Relaxed structures: P6222 NbSi2(10-10) on P42/nmc HfO2(101)

3 cells of NbSi2(10-10) on 4 of HfO2(101), with [0001] along [10-1]; the film is strained by −0.7% and −4.7% in the plane and +1.6% along its normal. The learned potential PET-MAD placed the film on the substrate, for up to three pairs of terminations. DFT then relaxed up to 6 Å on each side of the interface, with the rest of the substrate held and the rest of the film rigid, and the same atoms of each slab alone.

The strained slab of P6222 NbSi2(10-10) alone (27 Nb and 54 Si atoms), relaxed in r2SCAN+rVV10:
81
Lattice="0 6.265 0 -14.2569 0 0 0 0 25.6" pbc="T T F"
Si -9.532 1.663 6.843
Si -4.78 1.663 6.843
Si -0.027 1.663 6.843
Si -11.405 3.475 6.856
Si -6.652 3.475 6.856
Si -1.9 3.475 6.856
Nb -10.454 5.698 7.687
Nb -5.702 5.698 7.687
Nb -0.949 5.698 7.687
Si -11.633 1.542 8.299
Si -6.88 1.542 8.299
Si -2.128 1.542 8.299
Si -14.023 3.585 8.282
Si -9.271 3.585 8.282
Si -4.519 3.585 8.283
Si -12.83 5.698 8.75
Si -8.078 5.698 8.75
Si -3.325 5.698 8.75
Nb -14.007 1.521 9.701
Nb -9.255 1.521 9.701
Nb -4.503 1.521 9.701
Nb -11.654 3.611 9.702
Nb -6.901 3.611 9.702
Nb -2.149 3.611 9.702
Si -10.453 5.697 10.451
Si -5.7 5.697 10.451
Si -0.948 5.697 10.451
Si -11.574 1.526 11.134
Si -6.822 1.526 11.134
Si -2.069 1.526 11.134
Si -14.085 3.605 11.133
Si -9.333 3.605 11.133
Si -4.58 3.605 11.133
Nb -12.828 5.697 11.761
Nb -8.076 5.697 11.761
Nb -3.324 5.697 11.761
Si -14.068 1.523 12.463
Si -9.315 1.523 12.463
Si -4.563 1.523 12.463
Si -11.586 3.607 12.463
Si -6.834 3.607 12.463
Si -2.082 3.607 12.463
Si -10.453 5.698 13.122
Si -5.701 5.698 13.122
Si -0.948 5.698 13.122
Nb -11.641 1.53 13.875
Nb -6.888 1.53 13.875
Nb -2.136 1.53 13.875
Nb -14.016 3.602 13.872
Nb -9.263 3.602 13.872
Nb -4.511 3.602 13.872
Si -12.832 5.7 14.682
Si -8.08 5.7 14.682
Si -3.328 5.7 14.682
Si -13.949 1.553 15.358
Si -9.197 1.553 15.358
Si -4.444 1.553 15.358
Si -11.695 3.584 15.352
Si -6.943 3.584 15.352
Si -2.191 3.584 15.352
Nb -10.454 5.703 15.925
Nb -5.702 5.703 15.925
Nb -0.95 5.703 15.925
Si -11.677 1.49 16.748
Si -6.925 1.49 16.748
Si -2.172 1.49 16.748
Si -13.976 3.661 16.747
Si -9.223 3.661 16.747
Si -4.471 3.661 16.747
Si -12.805 5.706 17.295
Si -8.053 5.706 17.295
Si -3.3 5.706 17.295
Nb -14.05 1.56 18.032
Nb -9.298 1.56 18.032
Nb -4.546 1.56 18.032
Nb -11.599 3.584 18.023
Nb -6.847 3.584 18.023
Nb -2.094 3.584 18.023
Si -10.208 5.575 18.724
Si -5.456 5.575 18.724
Si -0.704 5.575 18.724
